Relaxed structures: SnSe2 on WSi2N4

In the stack, the two sheets are strained by up to about 3% to share a cell.

The stack (N28Se8Si14Sn4W7), relaxed in r2SCAN+rVV10:
61
Lattice="7.6493 0 0 3.8247 6.6245 0 0 0 27.5586" pbc="T T F"
N 1.639 0.315 6.999
N 6.557 1.262 7
N 3.825 2.208 7
N 8.742 3.155 6.999
N 6.01 4.101 6.999
N 3.278 5.047 6.999
N 8.196 5.994 6.999
Si 3.278 0.631 7.494
Si 8.196 1.577 7.493
Si 5.464 2.524 7.494
Si 2.732 3.47 7.494
Si 7.649 4.416 7.493
Si 4.917 5.363 7.493
Si 9.835 6.309 7.493
N 3.278 0.631 9.228
N 8.196 1.577 9.228
N 5.464 2.524 9.228
N 2.732 3.47 9.228
N 7.649 4.416 9.228
N 4.917 5.363 9.228
N 9.835 6.309 9.228
W 0 0 10.485
W 4.918 0.946 10.485
W 2.185 1.893 10.485
W 7.103 2.839 10.485
W 4.371 3.786 10.485
W 9.289 4.732 10.485
W 6.556 5.678 10.485
N 3.278 0.631 11.742
N 8.196 1.577 11.742
N 5.464 2.524 11.742
N 2.732 3.47 11.742
N 7.649 4.416 11.743
N 4.917 5.363 11.742
N 9.835 6.309 11.742
Si 3.278 0.631 13.477
Si 8.196 1.577 13.476
Si 5.464 2.524 13.477
Si 2.732 3.47 13.477
Si 7.649 4.416 13.478
Si 4.917 5.363 13.477
Si 9.835 6.309 13.476
N 1.638 0.315 13.968
N 6.558 1.262 13.965
N 3.825 2.208 13.969
N 8.742 3.154 13.969
N 6.01 4.101 13.97
N 3.277 5.048 13.967
N 8.196 5.995 13.969
Se 2.223 1.275 17.4
Se 6.046 1.274 17.401
Se 4.136 4.586 17.4
Se 7.959 4.586 17.4
Sn 0.31 0.17 18.98
Sn 4.135 0.17 18.98
Sn 2.222 3.482 18.98
Sn 6.047 3.483 18.98
Se 4.135 2.378 20.558
Se 7.959 2.378 20.557
Se 6.047 5.691 20.557
Se 9.872 5.69 20.557
